Relaxed structures: P-3m1 HfS2(0001) on I4/mmm Rb2HgO2(101)

8 cells of HfS2(0001) on 3 of Rb2HgO2(101), with [14-50] along [1-3-1]; the film is strained by +2.2% and −2.5% in the plane and +0.5% along its normal. The learned potential PET-MAD placed the film on the substrate, for up to three pairs of terminations. DFT then relaxed up to 6 Å on each side of the interface, with the rest of the substrate held and the rest of the film rigid, and the same atoms of each slab alone.

The interface (32 Hf, 15 Hg, 30 O, 30 Rb and 64 S atoms), relaxed in r2SCAN+rVV10:
171
Lattice="-6.1308 -7.4183 0 6.1308 -7.4183 0 0 0 56" pbc="T T F"
Rb -0.005 -14.678 7.145
Rb -2.049 -7.259 7.145
Rb 2.038 -7.259 7.145
O 0.002 -12.223 8.074
O -2.041 -4.805 8.074
O 2.046 -4.805 8.074
Hg 0 -10.299 8.353
Hg -2.044 -2.88 8.353
Hg 2.043 -2.88 8.353
O -4.094 -8.344 8.71
O -0.007 -8.344 8.71
O 4.08 -8.344 8.71
Rb -4.089 -5.706 9.768
Rb -0.002 -5.706 9.768
Rb 4.086 -5.706 9.768
Rb -2.045 -8.581 10.991
Rb 2.042 -8.581 10.991
Rb -0.001 -1.163 10.991
O -0.003 -13.362 11.843
O -2.046 -5.944 11.843
O 2.041 -5.944 11.843
Hg 0 -11.459 12.338
Hg -2.044 -4.041 12.338
Hg 2.044 -4.041 12.338
O -4.087 -9.552 12.885
O 0 -9.552 12.885
O 4.087 -9.552 12.885
Rb -4.087 -6.898 13.646
Rb 0 -6.898 13.646
Rb 4.087 -6.898 13.646
Rb -2.044 -9.728 14.96
Rb 2.044 -9.728 14.96
Rb 0 -2.309 14.96
O 0 -14.492 15.721
O -2.044 -7.074 15.721
O 2.044 -7.074 15.721
Hg 0 -12.585 16.267
Hg -2.044 -5.167 16.267
Hg 2.044 -5.167 16.267
O 0 -10.678 16.814
O -2.044 -3.259 16.814
O 2.044 -3.259 16.814
Rb -4.087 -8.024 17.575
Rb 0 -8.024 17.575
Rb 4.087 -8.024 17.575
Rb -2.044 -10.854 18.889
Rb 2.044 -10.854 18.889
Rb 0 -3.435 18.889
O -2.044 -8.2 19.65
O 2.044 -8.2 19.65
O 0 -0.781 19.65
Hg 0 -13.711 20.197
Hg -2.044 -6.292 20.197
Hg 2.044 -6.292 20.197
O 0 -11.808 20.685
O -2.038 -4.392 20.689
O 2.037 -4.392 20.687
Rb 0.001 -9.158 21.541
Rb -4.1 -9.174 21.566
Rb 4.097 -9.174 21.573
Rb -2.064 -12.036 22.746
Rb 2.063 -12.027 22.759
Rb 0.005 -4.615 22.802
O -2.081 -9.382 23.705
O 2.072 -9.389 23.736
O 0.014 -2.011 23.801
Hg 2.067 -7.452 24.137
Hg -2.069 -7.447 24.116
Hg 0.005 -0.063 24.126
O -0.003 -12.971 24.345
O -2.053 -5.529 24.421
O 2.059 -5.532 24.426
Rb -0.029 -10.473 25.213
Rb -2.038 -3.066 25.44
Rb 2.088 -3.069 25.443
S 0.254 -14.205 28.284
S -2.813 -8.667 28.282
S 3.297 -8.659 28.304
S 0.256 -6.81 28.283
S -2.831 -4.933 28.303
S 3.32 -4.927 28.283
S 0.22 -3.083 28.291
S 0.255 -10.503 28.369
Hf -4.89 -8.639 29.738
Hf -1.813 -6.792 29.719
Hf 4.319 -6.792 29.721
Hf 1.247 -4.953 29.727
Hf 1.25 -12.38 29.781
Hf -1.829 -10.51 29.793
Hf 1.245 -8.631 29.793
Hf -1.831 -3.091 29.793
S -0.827 -12.374 31.199
S 2.243 -10.505 31.217
S -0.835 -8.636 31.199
S -3.87 -6.814 31.186
S 2.26 -6.777 31.186
S -0.811 -4.953 31.18
S 2.22 -3.087 31.181
S -0.818 -1.222 31.182
S 0.152 -14.214 34.196
S 0.152 -10.505 34.196
S -2.913 -8.65 34.196
S 3.218 -8.65 34.196
S 0.152 -6.795 34.196
S -2.913 -4.941 34.196
S 3.218 -4.941 34.196
S 0.153 -3.086 34.196
Hf 1.155 -12.358 35.636
Hf -1.911 -10.504 35.636
Hf -4.976 -8.649 35.636
Hf 1.155 -8.649 35.636
Hf -1.911 -6.795 35.636
Hf 4.22 -6.795 35.636
Hf 1.155 -4.94 35.636
Hf -1.911 -3.085 35.636
S -0.913 -12.358 37.078
S 2.153 -10.504 37.078
S -0.913 -8.649 37.078
S -3.978 -6.795 37.078
S 2.153 -6.795 37.078
S -0.913 -4.94 37.078
S 2.153 -3.085 37.078
S -0.913 -1.231 37.078
S 0.152 -14.214 40.11
S 0.152 -10.505 40.11
S -2.913 -8.65 40.11
S 3.218 -8.65 40.11
S 0.152 -6.795 40.11
S -2.913 -4.941 40.11
S 3.218 -4.941 40.11
S 0.153 -3.086 40.11
Hf 1.155 -12.358 41.55
Hf -1.911 -10.504 41.55
Hf -4.976 -8.649 41.55
Hf 1.155 -8.649 41.55
Hf -1.911 -6.795 41.55
Hf 4.22 -6.795 41.55
Hf 1.155 -4.94 41.55
Hf -1.911 -3.085 41.55
S -0.913 -12.358 42.992
S 2.153 -10.504 42.992
S -0.913 -8.649 42.992
S -3.978 -6.795 42.992
S 2.153 -6.795 42.992
S -0.913 -4.94 42.992
S 2.153 -3.085 42.992
S -0.913 -1.231 42.992
S 0.07 -14.218 45.998
S 0.07 -10.509 45.998
S -2.995 -8.655 45.998
S 3.136 -8.655 45.998
S 0.07 -6.8 45.998
S -2.995 -4.945 45.998
S 3.136 -4.945 45.998
S 0.07 -3.091 45.998
Hf 1.072 -12.368 47.435
Hf -1.993 -10.514 47.435
Hf -5.059 -8.659 47.435
Hf 1.072 -8.659 47.435
Hf -1.993 -6.804 47.435
Hf 4.137 -6.804 47.435
Hf 1.072 -4.95 47.435
Hf -1.993 -3.095 47.435
S -0.994 -12.362 48.874
S 2.071 -10.508 48.874
S -0.994 -8.653 48.874
S -4.06 -6.798 48.874
S 2.071 -6.798 48.874
S -0.994 -4.944 48.874
S 2.071 -3.089 48.874
S -0.994 -1.234 48.874

The strained slab of P-3m1 HfS2(0001) alone (32 Hf and 64 S atoms), relaxed in r2SCAN+rVV10:
96
Lattice="-6.1308 -7.4183 0 6.1308 -7.4183 0 0 0 33.6" pbc="T T F"
S 0.256 -14.215 6.526
S 0.257 -10.508 6.525
S -2.808 -8.652 6.524
S 3.323 -8.654 6.525
S 0.256 -6.797 6.524
S -2.809 -4.943 6.525
S 3.322 -4.943 6.525
S 0.255 -3.089 6.526
Hf 1.258 -12.364 7.965
Hf -1.809 -10.506 7.963
Hf -4.874 -8.652 7.961
Hf 1.256 -8.653 7.96
Hf -1.808 -6.797 7.963
Hf 4.321 -6.797 7.966
Hf 1.257 -4.943 7.964
Hf -1.809 -3.087 7.967
S -0.81 -12.36 9.4
S 2.253 -10.505 9.4
S -0.809 -8.651 9.399
S -3.875 -6.798 9.399
S 2.255 -6.798 9.398
S -0.809 -4.942 9.401
S 2.256 -3.086 9.399
S -0.808 -1.233 9.4
S 0.148 -14.223 12.398
S 0.148 -10.513 12.398
S -2.917 -8.659 12.398
S 3.214 -8.659 12.398
S 0.148 -6.804 12.398
S -2.917 -4.949 12.398
S 3.214 -4.949 12.398
S 0.148 -3.095 12.398
Hf 1.151 -12.367 13.838
Hf -1.915 -10.512 13.838
Hf -4.98 -8.658 13.838
Hf 1.151 -8.658 13.838
Hf -1.915 -6.803 13.838
Hf 4.216 -6.803 13.838
Hf 1.151 -4.949 13.838
Hf -1.915 -3.094 13.838
S -0.917 -12.367 15.28
S 2.149 -10.512 15.28
S -0.917 -8.658 15.28
S -3.982 -6.803 15.28
S 2.149 -6.803 15.28
S -0.917 -4.949 15.28
S 2.149 -3.094 15.28
S -0.917 -1.24 15.28
S 0.148 -14.223 18.312
S 0.148 -10.513 18.312
S -2.917 -8.659 18.312
S 3.214 -8.659 18.312
S 0.148 -6.804 18.312
S -2.917 -4.949 18.312
S 3.214 -4.949 18.312
S 0.148 -3.095 18.312
Hf 1.151 -12.367 19.753
Hf -1.915 -10.512 19.753
Hf -4.98 -8.658 19.753
Hf 1.151 -8.658 19.753
Hf -1.915 -6.803 19.753
Hf 4.216 -6.803 19.753
Hf 1.151 -4.949 19.753
Hf -1.915 -3.094 19.753
S -0.917 -12.367 21.194
S 2.149 -10.512 21.194
S -0.917 -8.658 21.194
S -3.982 -6.803 21.194
S 2.149 -6.803 21.194
S -0.917 -4.949 21.194
S 2.149 -3.094 21.194
S -0.917 -1.24 21.194
S 0.066 -14.227 24.2
S 0.066 -10.518 24.2
S -2.999 -8.663 24.2
S 3.132 -8.663 24.2
S 0.066 -6.808 24.2
S -2.999 -4.954 24.2
S 3.132 -4.954 24.2
S 0.066 -3.099 24.2
Hf 1.068 -12.377 25.637
Hf -1.997 -10.522 25.637
Hf -5.063 -8.668 25.637
Hf 1.068 -8.668 25.637
Hf -1.997 -6.813 25.637
Hf 4.133 -6.813 25.637
Hf 1.068 -4.958 25.637
Hf -1.997 -3.104 25.637
S -0.998 -12.371 27.076
S 2.067 -10.516 27.076
S -0.998 -8.662 27.076
S -4.064 -6.807 27.076
S 2.067 -6.807 27.076
S -0.998 -4.952 27.076
S 2.067 -3.098 27.076
S -0.998 -1.243 27.076
